Relaxed structures from a DFT study of Ta on Mo's site beside an adatom of H in free-standing monolayer 2H-MoSe2

They can include metastable forms and reference structures, such as a clean host or a free molecule. Learned potentials proposed many of the starting structures, and made any amorphous part.

A slab (HMo35Se72Ta, charge -1, net moment 1 μB), relaxed in r2SCAN+rVV10:
109
Lattice="19.822 0 0 -9.911 17.1663 0 0 0 19" pbc="T T F"
Se 9.905 1.905 7.245
Se 13.211 1.908 7.24
Se 16.516 1.941 7.221
Se 11.561 4.773 7.245
Se 14.867 4.784 7.244
Se -1.655 16.206 7.249
Se 1.636 16.202 7.239
Se 4.921 16.192 7.216
Se 0.005 1.919 7.271
Se 3.3 1.907 7.274
Se 6.602 1.905 7.257
Se -1.647 4.774 7.263
Se 1.655 4.773 7.268
Se 4.952 4.769 7.263
Se 8.255 4.77 7.254
Se -3.299 7.636 7.254
Se 0.003 7.632 7.262
Se 3.304 7.634 7.264
Se 6.605 7.632 7.263
Se 9.908 7.633 7.257
Se 13.216 7.636 7.252
Se -4.952 10.492 7.257
Se -1.649 10.491 7.258
Se 1.654 10.49 7.262
Se 4.958 10.493 7.271
Se 8.256 10.493 7.272
Se 11.564 10.494 7.264
Se -6.608 13.348 7.269
Se -3.304 13.349 7.258
Se 0 13.345 7.253
Se 3.309 13.345 7.264
Se 6.623 13.35 7.292
Se 9.902 13.357 7.298
Se -8.245 16.201 7.278
Se -4.953 16.209 7.262
Se 8.238 16.193 7.305
Mo 16.443 0.039 8.841
Mo 3.332 0.001 8.93
Mo 1.663 2.88 8.934
Mo 4.959 2.863 8.92
Mo 8.259 2.859 8.907
Mo 11.559 2.862 8.896
Mo 14.865 2.874 8.892
Mo 18.16 2.874 8.924
Mo -3.306 5.732 8.91
Mo 0.001 5.731 8.922
Mo 3.305 5.731 8.922
Mo 6.607 5.722 8.916
Mo 9.911 5.721 8.907
Mo 13.214 5.726 8.904
Mo -4.952 8.585 8.911
Mo -1.65 8.587 8.916
Mo 1.651 8.587 8.921
Mo 4.954 8.584 8.923
Mo 8.258 8.58 8.921
Mo 11.566 8.581 8.913
Mo -6.598 11.438 8.921
Mo -3.299 11.442 8.915
Mo 0.001 11.444 8.916
Mo 3.3 11.442 8.924
Mo 6.603 11.438 8.937
Mo 9.914 11.429 8.929
Mo -8.245 14.282 8.943
Mo -4.948 14.3 8.921
Mo -1.649 14.302 8.911
Mo 1.647 14.304 8.909
Mo 4.955 14.302 8.923
Mo -3.295 17.161 8.913
Mo -0.003 17.162 8.902
Mo 3.284 17.156 8.889
Ta 0.004 0.001 8.975
Mo 8.258 14.281 8.981
Se 13.213 1.904 10.542
Se 4.945 16.23 10.549
Se 3.313 1.912 10.582
Se 6.615 1.905 10.569
Se 9.915 1.905 10.557
Se 16.507 1.902 10.552
Se -0.001 1.959 10.618
Se -1.661 4.779 10.574
Se 1.656 4.784 10.584
Se 4.958 4.77 10.575
Se 8.263 4.764 10.566
Se 11.565 4.763 10.558
Se 14.863 4.768 10.56
Se -3.304 7.632 10.57
Se -0.002 7.635 10.578
Se 3.302 7.634 10.58
Se 6.607 7.625 10.576
Se 9.915 7.623 10.569
Se 13.218 7.625 10.566
Se -4.947 10.485 10.574
Se -1.65 10.492 10.573
Se 1.647 10.493 10.579
Se 4.947 10.485 10.585
Se 8.26 10.477 10.587
Se 11.574 10.477 10.577
Se -6.588 13.336 10.588
Se -3.295 13.348 10.573
Se 6.582 13.335 10.604
Se 9.93 13.316 10.598
Se 0.001 13.353 10.569
Se 3.296 13.356 10.574
Se -8.2 16.195 10.617
Se -4.933 16.209 10.579
Se -1.644 16.21 10.567
Se 1.647 16.214 10.56
Se 8.31 16.142 10.785
H 9.306 15.535 11.784

A slab (HMo35Se72Ta, charge -1, net moment 1 μB), relaxed in r2SCAN+rVV10:
109
Lattice="19.822 0 0 -9.911 17.1663 0 0 0 19" pbc="T T F"
Se -0.007 1.918 7.708
Se 3.299 1.899 7.695
Se 6.606 1.901 7.678
Se 9.913 1.902 7.678
Se 13.217 1.9 7.694
Se 16.519 1.897 7.723
Se -1.655 4.764 7.69
Se 1.649 4.769 7.676
Se 4.951 4.762 7.669
Se 8.258 4.761 7.666
Se 11.565 4.762 7.671
Se 14.87 4.766 7.679
Se -3.3 7.63 7.67
Se -0.002 7.629 7.67
Se 3.296 7.627 7.661
Se 6.604 7.624 7.658
Se 9.915 7.624 7.659
Se 13.222 7.627 7.665
Se -4.947 10.491 7.669
Se -1.649 10.492 7.671
Se 1.648 10.494 7.668
Se 4.939 10.481 7.655
Se 8.26 10.489 7.661
Se 11.578 10.482 7.664
Se 6.57 13.338 7.659
Se 9.944 13.332 7.662
Se -6.599 13.354 7.687
Se -3.298 13.352 7.678
Se 0.002 13.354 7.678
Se 3.302 13.363 7.688
Se -8.254 16.208 7.706
Se -4.952 16.211 7.687
Se -1.647 16.21 7.681
Se 1.659 16.213 7.692
Se 4.967 16.228 7.725
Se 8.229 16.195 7.769
Mo 4.959 2.862 9.335
Mo 8.259 2.859 9.329
Mo 11.559 2.862 9.337
Mo -3.305 5.735 9.336
Mo 0.001 5.732 9.336
Mo 3.304 5.73 9.325
Mo 6.606 5.721 9.319
Mo 9.91 5.721 9.32
Mo 13.213 5.726 9.327
Mo -4.951 8.584 9.325
Mo -1.65 8.587 9.327
Mo 1.65 8.585 9.323
Mo 4.949 8.578 9.315
Mo 8.259 8.576 9.311
Mo 11.567 8.576 9.318
Mo -6.595 11.434 9.33
Mo -3.298 11.442 9.33
Mo 0 11.444 9.33
Mo 3.299 11.439 9.327
Mo 6.585 11.422 9.311
Mo 9.927 11.429 9.319
Mo 8.266 14.203 9.292
Mo -4.941 14.3 9.342
Mo -1.647 14.301 9.337
Mo 1.645 14.301 9.344
Mo -3.295 17.162 9.338
Mo 0 17.164 9.34
Ta 0.013 0.01 9.419
Mo 13.207 0.001 9.363
Mo 16.483 0.03 9.42
Mo -1.667 2.885 9.371
Mo 1.667 2.886 9.35
Mo 14.855 2.875 9.351
Mo -8.243 14.285 9.359
Mo 4.942 14.308 9.358
Mo -6.583 17.164 9.358
Se 3.316 1.915 11.001
Se 6.611 1.909 10.99
Se 9.906 1.91 10.992
Se 13.2 1.919 11.007
Se 16.486 1.969 11.037
Se -1.655 4.801 11.005
Se 1.662 4.794 10.995
Se 4.958 4.776 10.982
Se 8.257 4.772 10.978
Se 11.558 4.776 10.983
Se 14.858 4.791 10.994
Se -3.303 7.641 10.988
Se 0.002 7.64 10.986
Se 3.304 7.634 10.979
Se 6.607 7.629 10.97
Se 9.908 7.629 10.973
Se 13.215 7.633 10.98
Se -4.948 10.485 10.987
Se -1.649 10.489 10.987
Se 1.651 10.487 10.984
Se 4.949 10.474 10.978
Se 8.256 10.481 10.963
Se 11.569 10.476 10.98
Se -6.586 13.332 10.999
Se -3.294 13.343 10.995
Se -0.003 13.343 10.997
Se 3.291 13.337 10.999
Se 6.586 13.305 10.983
Se 9.94 13.317 10.997
Se -4.934 16.206 11.004
Se -1.649 16.208 10.996
Se 1.638 16.208 11.006
Se 4.924 16.203 11.038
Se 0.021 1.992 11.052
Se -8.206 16.187 11.052
H 8.204 15.023 11.225
Se 8.229 16.538 11.345

A slab (HMo35Se72Ta, charge -1, net moment 1 μB), relaxed in r2SCAN+rVV10:
109
Lattice="19.822 0 0 -9.911 17.1663 0 0 0 19" pbc="T T F"
Se 3.367 1.897 7.183
Se 6.631 1.901 7.209
Se 9.911 1.901 7.206
Se 13.19 1.901 7.208
Se 16.454 1.896 7.181
Se -1.661 4.794 7.22
Se 1.663 4.795 7.219
Se 4.967 4.766 7.221
Se 8.263 4.769 7.21
Se 11.559 4.769 7.21
Se 14.857 4.766 7.221
Se -3.307 7.635 7.211
Se 0 7.642 7.21
Se 3.308 7.636 7.212
Se 6.609 7.631 7.21
Se 9.911 7.633 7.209
Se 13.214 7.631 7.21
Se -4.952 10.49 7.207
Se -1.651 10.492 7.208
Se 1.651 10.492 7.208
Se 4.953 10.49 7.207
Se 8.259 10.493 7.208
Se 11.564 10.493 7.208
Se -6.597 13.343 7.205
Se -3.298 13.347 7.205
Se 0 13.347 7.206
Se 3.298 13.347 7.205
Se 6.597 13.343 7.205
Se 9.911 13.357 7.218
Se -8.217 16.194 7.181
Se -4.938 16.207 7.215
Se -1.644 16.204 7.205
Se 1.644 16.204 7.204
Se 4.938 16.207 7.215
Se 8.218 16.194 7.181
Se 0 1.98 7.307
Mo 3.336 0.014 8.871
Mo 16.485 0.014 8.87
Mo 4.989 2.842 8.874
Mo 14.833 2.841 8.873
Mo 1.836 2.899 8.882
Mo 8.272 2.858 8.867
Mo 11.549 2.858 8.866
Mo 17.984 2.897 8.882
Mo 3.318 5.741 8.874
Mo 6.617 5.726 8.868
Mo 9.911 5.725 8.866
Mo 13.205 5.725 8.868
Mo 16.506 5.741 8.874
Mo 0.002 5.757 8.875
Mo -4.959 8.589 8.866
Mo -1.651 8.593 8.869
Mo 1.651 8.593 8.869
Mo 4.959 8.589 8.866
Mo 8.259 8.587 8.865
Mo 11.564 8.587 8.865
Mo -6.601 11.441 8.864
Mo -3.3 11.445 8.865
Mo 0 11.445 8.865
Mo 3.301 11.445 8.865
Mo 6.602 11.441 8.864
Mo 9.911 11.443 8.865
Mo -8.236 14.292 8.866
Mo -4.945 14.294 8.865
Mo -1.649 14.3 8.864
Mo 1.649 14.3 8.864
Mo 4.944 14.294 8.865
Mo 8.236 14.292 8.866
Ta 9.912 17.081 8.856
Mo -3.281 17.16 8.867
Mo 0 17.158 8.865
Mo 3.281 17.16 8.867
Se 0 1.986 10.34
Se 6.639 1.898 10.528
Se 9.911 1.899 10.525
Se 13.183 1.898 10.528
Se -1.669 4.81 10.534
Se 1.671 4.811 10.535
Se 4.974 4.769 10.523
Se 8.266 4.769 10.523
Se 11.557 4.769 10.523
Se 14.849 4.769 10.522
Se -3.31 7.644 10.527
Se 3.311 7.645 10.527
Se 6.611 7.634 10.523
Se 9.911 7.634 10.52
Se 13.212 7.634 10.522
Se 0 7.651 10.532
Se -4.953 10.492 10.523
Se -1.651 10.496 10.524
Se 1.652 10.496 10.524
Se 4.953 10.493 10.523
Se 8.259 10.493 10.521
Se 11.564 10.493 10.521
Se -6.596 13.341 10.525
Se -3.297 13.347 10.524
Se 0 13.348 10.522
Se 3.297 13.347 10.524
Se 6.595 13.341 10.525
Se 9.911 13.353 10.513
Se -8.218 16.191 10.548
Se -4.934 16.203 10.52
Se -1.643 16.202 10.526
Se 1.643 16.202 10.526
Se 4.935 16.203 10.519
Se 8.219 16.191 10.548
Se 3.383 1.887 10.568
Se 16.438 1.886 10.568
H 0.005 2.015 11.819

A slab (HMo35Se72Ta, charge -1, net moment 1 μB), relaxed in HSE06:
109
Lattice="19.6876 0 0 -9.8438 17.05 0 0 0 19" pbc="T T F"
Se 13.123 1.894 7.249
Se 16.406 1.935 7.229
Se 1.623 16.091 7.248
Se 4.883 16.077 7.225
Se 0.005 1.912 7.283
Se 3.277 1.896 7.285
Se 6.557 1.893 7.264
Se 9.838 1.892 7.252
Se -1.635 4.743 7.275
Se 1.643 4.742 7.28
Se 4.917 4.738 7.272
Se 8.198 4.737 7.259
Se 11.483 4.74 7.25
Se 14.767 4.753 7.251
Se -3.275 7.584 7.261
Se 0.004 7.581 7.273
Se 3.28 7.583 7.275
Se 6.558 7.58 7.27
Se 9.84 7.581 7.26
Se 13.127 7.583 7.255
Se -4.918 10.421 7.261
Se -1.636 10.42 7.265
Se 1.643 10.419 7.273
Se 4.922 10.422 7.281
Se 8.197 10.422 7.278
Se 11.484 10.423 7.266
Se -6.564 13.259 7.274
Se -3.281 13.259 7.263
Se 0 13.255 7.263
Se 3.286 13.254 7.277
Se 6.578 13.259 7.307
Se 9.83 13.27 7.311
Se -8.188 16.091 7.287
Se -4.919 16.101 7.268
Se -1.644 16.097 7.257
Se 8.175 16.081 7.316
Mo 16.323 0.045 8.839
Mo 3.313 0.002 8.932
Mo 4.927 2.845 8.922
Mo 8.204 2.84 8.906
Mo 11.48 2.843 8.895
Mo -1.651 2.859 8.931
Mo 1.655 2.865 8.939
Mo 14.764 2.858 8.894
Mo -3.285 5.696 8.912
Mo 0.002 5.695 8.927
Mo 3.283 5.693 8.926
Mo 6.563 5.684 8.915
Mo 9.844 5.682 8.904
Mo 13.123 5.688 8.901
Mo -4.919 8.527 8.908
Mo -1.64 8.53 8.917
Mo 1.64 8.53 8.925
Mo 4.92 8.525 8.925
Mo 8.202 8.521 8.918
Mo 11.487 8.522 8.908
Mo 9.846 11.349 8.927
Mo -6.553 11.36 8.916
Mo -3.277 11.365 8.913
Mo 0 11.367 8.918
Mo 3.277 11.364 8.929
Mo 6.558 11.357 8.94
Mo -8.187 14.182 8.944
Mo -4.914 14.203 8.918
Mo -1.638 14.205 8.911
Mo 1.634 14.208 8.913
Mo 4.921 14.201 8.931
Mo -3.272 17.045 8.912
Mo -0.004 17.046 8.903
Mo 3.259 17.038 8.891
Ta 0.004 0.002 8.986
Mo 8.2 14.181 8.992
Se 9.848 1.894 10.55
Se 13.123 1.893 10.535
Se 16.393 1.891 10.547
Se 11.486 4.732 10.549
Se 4.91 16.122 10.545
Se 3.293 1.9 10.577
Se 6.572 1.892 10.562
Se 0.001 1.956 10.621
Se 4.927 4.739 10.57
Se 8.208 4.733 10.557
Se 14.76 4.739 10.554
Se -1.651 4.752 10.572
Se 1.646 4.756 10.582
Se -3.284 7.583 10.564
Se -0.004 7.586 10.574
Se 3.281 7.583 10.576
Se 6.564 7.573 10.569
Se 9.849 7.57 10.558
Se 13.127 7.575 10.555
Se -4.915 10.414 10.563
Se -1.641 10.422 10.567
Se 1.634 10.422 10.576
Se 4.913 10.411 10.582
Se 8.205 10.402 10.58
Se 11.497 10.404 10.566
Se -6.541 13.242 10.578
Se 6.534 13.239 10.603
Se 9.866 13.219 10.59
Se -3.274 13.258 10.564
Se -0.002 13.263 10.564
Se 3.27 13.265 10.573
Se -8.133 16.08 10.616
Se -4.897 16.098 10.572
Se -1.634 16.101 10.56
Se 1.634 16.106 10.556
Se 8.26 16.019 10.815
H 9.266 15.407 11.775

A slab (HMo35Se72Ta, charge -1, net moment 1 μB), relaxed in HSE06:
109
Lattice="19.6876 0 0 -9.8438 17.05 0 0 0 19" pbc="T T F"
Se 3.355 1.882 7.191
Se 6.592 1.886 7.217
Se 9.844 1.887 7.215
Se 13.096 1.886 7.217
Se 16.333 1.882 7.19
Se 4.934 4.733 7.232
Se 8.208 4.737 7.218
Se 11.48 4.737 7.218
Se 14.754 4.733 7.232
Se -1.652 4.763 7.235
Se 1.652 4.763 7.235
Se -3.286 7.584 7.221
Se 0 7.594 7.218
Se 3.286 7.584 7.221
Se 6.564 7.579 7.22
Se 9.844 7.581 7.218
Se 13.124 7.579 7.219
Se -4.919 10.419 7.216
Se -1.64 10.42 7.217
Se 1.641 10.42 7.217
Se 4.919 10.418 7.216
Se 8.203 10.422 7.217
Se 11.485 10.422 7.217
Se -6.55 13.251 7.214
Se -3.275 13.255 7.214
Se 0 13.255 7.215
Se 3.275 13.255 7.214
Se 6.551 13.251 7.213
Se 9.844 13.268 7.23
Se -8.154 16.081 7.188
Se -4.901 16.096 7.225
Se -1.632 16.092 7.213
Se 1.632 16.092 7.213
Se 4.902 16.096 7.225
Se 8.154 16.081 7.188
Se 0 1.977 7.319
Mo 3.32 0.013 8.874
Mo 16.367 0.013 8.874
Mo 4.965 2.821 8.877
Mo 8.218 2.839 8.869
Mo 11.47 2.839 8.868
Mo 14.723 2.821 8.876
Mo 1.84 2.871 8.888
Mo 17.848 2.871 8.888
Mo 0 5.729 8.88
Mo 3.298 5.705 8.878
Mo 6.575 5.686 8.871
Mo 9.844 5.686 8.867
Mo 13.113 5.686 8.87
Mo 16.39 5.705 8.877
Mo -4.925 8.531 8.869
Mo -1.641 8.535 8.872
Mo 1.641 8.535 8.872
Mo 4.925 8.531 8.869
Mo 8.204 8.529 8.867
Mo 11.484 8.529 8.867
Mo -6.556 11.363 8.866
Mo -3.278 11.366 8.867
Mo 0 11.366 8.867
Mo 3.278 11.366 8.867
Mo 6.556 11.363 8.866
Mo 9.844 11.365 8.866
Mo -8.175 14.192 8.869
Mo -4.909 14.194 8.867
Mo -1.636 14.201 8.866
Mo 1.636 14.201 8.866
Mo 4.91 14.194 8.867
Mo 8.176 14.192 8.869
Mo -3.255 17.042 8.869
Mo 0 17.04 8.867
Mo 3.255 17.042 8.869
Ta 9.845 16.964 8.859
Se 0 1.983 10.338
Se 6.601 1.883 10.525
Se 9.844 1.885 10.52
Se 13.087 1.883 10.525
Se 4.942 4.737 10.518
Se 8.211 4.737 10.519
Se 11.477 4.737 10.518
Se 14.746 4.736 10.517
Se -1.661 4.781 10.529
Se 1.662 4.781 10.53
Se -3.29 7.594 10.523
Se 0 7.604 10.531
Se 3.29 7.594 10.523
Se 6.567 7.582 10.517
Se 9.844 7.582 10.515
Se 13.121 7.582 10.517
Se -4.919 10.421 10.518
Se -1.641 10.425 10.52
Se 1.641 10.425 10.52
Se 4.92 10.421 10.518
Se 8.203 10.422 10.516
Se 11.485 10.422 10.516
Se -6.549 13.248 10.521
Se 6.549 13.248 10.521
Se -3.273 13.255 10.519
Se 0 13.255 10.517
Se 3.274 13.255 10.519
Se 9.844 13.264 10.506
Se -8.155 16.077 10.548
Se -4.897 16.09 10.515
Se -1.63 16.09 10.521
Se 1.63 16.09 10.521
Se 4.897 16.09 10.515
Se 8.156 16.077 10.547
Se 3.374 1.871 10.569
Se 16.314 1.87 10.569
H -0.002 2.004 11.812

A slab (HMo35Se72Ta, charge -2), relaxed in r2SCAN+rVV10:
109
Lattice="19.822 0 0 -9.911 17.1663 0 0 0 19" pbc="T T F"
Se 8.254 4.761 7.247
Se 11.569 4.761 7.248
Se 6.593 7.623 7.24
Se 9.911 7.624 7.231
Se 13.23 7.623 7.24
Se 8.23 10.477 7.207
Se 11.593 10.476 7.207
Se 0 1.931 7.262
Se 3.298 1.904 7.273
Se 6.602 1.898 7.265
Se 9.911 1.898 7.26
Se 13.22 1.898 7.265
Se 16.525 1.904 7.273
Se -1.651 4.775 7.264
Se 1.651 4.775 7.264
Se 4.948 4.766 7.257
Se 14.875 4.766 7.258
Se -3.296 7.634 7.257
Se 0 7.634 7.264
Se 3.297 7.634 7.257
Se -4.949 10.497 7.259
Se -1.649 10.493 7.268
Se 1.65 10.494 7.268
Se 4.95 10.497 7.259
Se -3.314 13.35 7.279
Se 0 13.348 7.272
Se -6.628 13.358 7.299
Se 3.314 13.35 7.279
Se 6.628 13.358 7.3
Se 9.911 13.374 7.288
Se -8.241 16.178 7.292
Se -4.954 16.202 7.274
Se -1.652 16.203 7.269
Se 1.653 16.203 7.269
Se 4.955 16.202 7.275
Se 8.241 16.178 7.292
Mo 9.912 11.405 8.8
Mo 3.332 0.008 8.933
Mo 16.491 0.008 8.934
Mo -1.661 2.885 8.93
Mo 1.661 2.885 8.929
Mo 4.955 2.865 8.919
Mo 8.259 2.859 8.911
Mo 11.563 2.859 8.911
Mo 14.868 2.865 8.92
Mo -3.302 5.732 8.916
Mo 0 5.733 8.922
Mo 3.303 5.733 8.916
Mo 6.605 5.723 8.904
Mo 9.911 5.719 8.894
Mo 13.218 5.723 8.904
Mo -4.951 8.582 8.908
Mo -1.65 8.586 8.921
Mo 1.651 8.586 8.921
Mo 4.952 8.582 8.908
Mo 8.251 8.579 8.881
Mo 11.572 8.58 8.881
Mo -3.3 11.437 8.926
Mo 0 11.441 8.928
Mo 3.3 11.437 8.927
Mo 6.611 11.426 8.914
Mo 13.212 11.425 8.913
Mo -4.955 14.306 8.942
Mo -1.651 14.299 8.929
Mo 1.651 14.299 8.929
Mo 4.956 14.306 8.942
Mo -3.298 17.159 8.926
Mo 0 17.161 8.922
Mo 3.299 17.159 8.926
Ta 0 0.01 8.957
Mo 8.291 14.285 8.999
Mo 11.532 14.285 8.998
Se 9.911 7.637 10.534
Se 8.299 10.501 10.535
Se 11.524 10.501 10.535
Se 3.308 1.92 10.583
Se 6.61 1.91 10.572
Se 9.911 1.91 10.569
Se 13.213 1.911 10.572
Se 16.515 1.92 10.584
Se 0 1.958 10.615
Se -1.656 4.787 10.58
Se 1.657 4.786 10.58
Se 4.959 4.777 10.568
Se 8.263 4.774 10.558
Se 11.56 4.774 10.558
Se 14.863 4.777 10.569
Se -3.308 7.635 10.573
Se 0 7.635 10.579
Se 3.309 7.635 10.572
Se 6.616 7.636 10.556
Se 13.207 7.636 10.556
Se -4.964 10.481 10.572
Se -1.651 10.486 10.585
Se 1.652 10.486 10.585
Se 4.965 10.48 10.572
Se -6.597 13.32 10.599
Se -3.302 13.343 10.587
Se 0 13.347 10.585
Se 3.303 13.343 10.587
Se 6.598 13.32 10.6
Se -8.22 16.222 10.632
Se -4.944 16.215 10.594
Se -1.648 16.209 10.582
Se 1.649 16.209 10.582
Se 4.945 16.215 10.595
Se 8.221 16.222 10.632
Se 9.911 13.483 10.821
H 9.911 14.744 11.793

A slab (HMo35Se72Ta, charge -2), relaxed in r2SCAN+rVV10:
109
Lattice="19.822 0 0 -9.911 17.1663 0 0 0 19" pbc="T T F"
Se 9.906 1.905 7.246
Se 13.213 1.907 7.233
Se 16.52 1.932 7.212
Se 11.563 4.774 7.248
Se 14.87 4.783 7.242
Se 1.633 16.2 7.236
Se 4.913 16.186 7.198
Se 0.005 1.91 7.274
Se 3.298 1.903 7.278
Se 6.601 1.904 7.262
Se -1.647 4.772 7.261
Se 1.652 4.77 7.272
Se 4.951 4.77 7.268
Se 8.256 4.771 7.259
Se -3.299 7.636 7.258
Se 0.001 7.632 7.266
Se 3.302 7.635 7.269
Se 6.605 7.637 7.268
Se 9.911 7.638 7.264
Se 13.218 7.636 7.259
Se -4.954 10.493 7.265
Se -1.653 10.489 7.263
Se 1.649 10.487 7.265
Se 4.959 10.501 7.274
Se 8.258 10.502 7.275
Se 11.566 10.496 7.269
Se -3.309 13.347 7.265
Se -0.006 13.342 7.255
Se 3.302 13.34 7.257
Se -6.613 13.35 7.28
Se 6.624 13.358 7.293
Se 9.901 13.367 7.305
Se -8.256 16.2 7.291
Se -4.956 16.206 7.267
Se -1.658 16.204 7.254
Se 8.248 16.18 7.27
Mo 16.456 0.008 8.802
Mo 1.663 2.876 8.936
Mo 4.957 2.862 8.923
Mo 8.261 2.859 8.91
Mo 11.562 2.861 8.894
Mo 14.871 2.87 8.883
Mo 18.156 2.87 8.915
Mo -3.304 5.731 8.91
Mo -0.003 5.731 8.924
Mo 3.303 5.731 8.925
Mo 6.607 5.724 8.919
Mo 9.913 5.723 8.911
Mo 13.219 5.723 8.906
Mo -4.95 8.584 8.917
Mo -1.651 8.586 8.92
Mo 1.648 8.587 8.925
Mo 4.953 8.588 8.926
Mo 8.26 8.586 8.924
Mo 11.569 8.583 8.92
Mo -6.597 11.439 8.93
Mo -3.3 11.44 8.922
Mo -0.003 11.442 8.919
Mo 3.293 11.441 8.923
Mo 6.607 11.442 8.938
Mo 9.919 11.434 8.931
Mo -4.949 14.3 8.929
Mo -1.651 14.3 8.915
Mo 1.643 14.3 8.905
Mo 4.938 14.319 8.906
Mo -6.58 17.165 8.933
Mo -3.297 17.158 8.917
Mo -0.002 17.16 8.902
Mo 3.288 17.153 8.878
Mo -8.246 14.283 8.958
Mo 8.275 14.314 8.995
Ta 9.885 17.149 8.989
Se 13.223 1.899 10.533
Se 16.516 1.859 10.53
Se 4.969 16.235 10.538
Se 3.31 1.909 10.586
Se 6.615 1.904 10.571
Se 9.92 1.904 10.557
Se -0.006 1.955 10.617
Se -1.664 4.768 10.571
Se 1.652 4.781 10.585
Se 4.957 4.771 10.577
Se 8.264 4.765 10.568
Se 11.568 4.76 10.559
Se 14.871 4.756 10.559
Se -3.303 7.627 10.574
Se -0.004 7.633 10.582
Se 3.302 7.635 10.582
Se 6.608 7.63 10.578
Se 9.916 7.625 10.572
Se 13.22 7.622 10.57
Se -4.947 10.483 10.581
Se -1.65 10.489 10.579
Se 1.644 10.493 10.583
Se 4.947 10.494 10.584
Se 8.262 10.488 10.589
Se 11.573 10.481 10.587
Se -6.588 13.337 10.599
Se -3.295 13.348 10.578
Se 9.926 13.335 10.617
Se 0.002 13.352 10.57
Se 3.298 13.362 10.566
Se 6.577 13.351 10.595
Se -8.212 16.196 10.628
Se -4.936 16.209 10.587
Se -1.642 16.209 10.569
Se 1.656 16.211 10.556
Se 8.342 16.118 10.834
H 9.421 15.431 11.802

A slab (HMo35Se72Ta, charge -2, net moment 2 μB), relaxed in r2SCAN+rVV10:
109
Lattice="19.822 0 0 -9.911 17.1663 0 0 0 19" pbc="T T F"
Se 9.903 1.906 7.246
Se 13.212 1.909 7.241
Se 16.515 1.941 7.222
Se 11.559 4.774 7.247
Se 14.866 4.783 7.246
Se 1.635 16.204 7.241
Se 4.924 16.193 7.222
Se 0.003 1.918 7.276
Se 3.298 1.907 7.277
Se 6.599 1.906 7.26
Se -1.647 4.773 7.266
Se 1.653 4.772 7.271
Se 4.95 4.769 7.267
Se 8.254 4.77 7.256
Se -3.301 7.636 7.257
Se 0.002 7.631 7.266
Se 3.304 7.634 7.268
Se 6.603 7.633 7.266
Se 9.907 7.633 7.26
Se 13.215 7.637 7.254
Se -4.955 10.493 7.261
Se -1.649 10.491 7.261
Se 1.654 10.491 7.267
Se 4.958 10.493 7.275
Se 8.256 10.495 7.277
Se 11.562 10.495 7.267
Se -0.001 13.346 7.257
Se 3.31 13.347 7.268
Se -6.611 13.35 7.274
Se -3.307 13.35 7.262
Se 6.623 13.352 7.296
Se 9.901 13.358 7.302
Se -8.247 16.201 7.284
Se -4.955 16.209 7.265
Se -1.657 16.208 7.253
Se 8.238 16.193 7.312
Mo 16.446 0.046 8.846
Mo 3.331 0.004 8.932
Mo 1.662 2.879 8.936
Mo 4.955 2.862 8.921
Mo 8.258 2.86 8.907
Mo 11.558 2.862 8.895
Mo 14.865 2.874 8.893
Mo 18.156 2.872 8.925
Mo -3.306 5.731 8.91
Mo 0.001 5.73 8.923
Mo 3.301 5.73 8.924
Mo 6.607 5.723 8.916
Mo 9.909 5.721 8.907
Mo 13.213 5.726 8.903
Mo -4.954 8.584 8.912
Mo -1.652 8.585 8.917
Mo 1.651 8.585 8.923
Mo 4.954 8.584 8.925
Mo 8.257 8.58 8.922
Mo 11.565 8.581 8.914
Mo -6.601 11.44 8.923
Mo -3.3 11.444 8.916
Mo 0 11.444 8.917
Mo 3.302 11.444 8.925
Mo 6.603 11.44 8.939
Mo 9.915 11.432 8.931
Mo -4.951 14.301 8.923
Mo -1.651 14.303 8.911
Mo 1.647 14.306 8.91
Mo 4.956 14.304 8.926
Mo 11.574 14.281 8.948
Mo -3.299 17.161 8.914
Mo -0.003 17.164 8.902
Mo 3.284 17.157 8.888
Ta 0.003 0.001 8.979
Mo 8.259 14.279 8.985
Se 13.212 1.906 10.54
Se 4.945 16.232 10.549
Se 3.312 1.913 10.584
Se 6.613 1.906 10.567
Se 9.914 1.906 10.555
Se 16.505 1.906 10.555
Se -0.003 1.959 10.619
Se -1.661 4.779 10.573
Se 1.654 4.784 10.584
Se 4.957 4.77 10.573
Se 8.262 4.765 10.563
Se 11.563 4.764 10.555
Se 14.862 4.768 10.557
Se -3.306 7.632 10.568
Se -0.004 7.634 10.576
Se 3.302 7.633 10.579
Se 6.606 7.625 10.575
Se 9.914 7.621 10.567
Se 13.217 7.625 10.564
Se -4.948 10.484 10.572
Se -1.65 10.491 10.571
Se 1.647 10.493 10.577
Se 4.947 10.484 10.585
Se 8.261 10.478 10.586
Se 11.573 10.477 10.577
Se -6.589 13.337 10.589
Se -3.296 13.349 10.572
Se 6.581 13.337 10.606
Se 9.929 13.316 10.601
Se 0 13.353 10.567
Se 3.296 13.358 10.573
Se -8.201 16.196 10.619
Se -4.935 16.209 10.58
Se -1.645 16.212 10.564
Se 1.647 16.217 10.558
Se 8.308 16.144 10.786
H 9.313 15.531 11.778
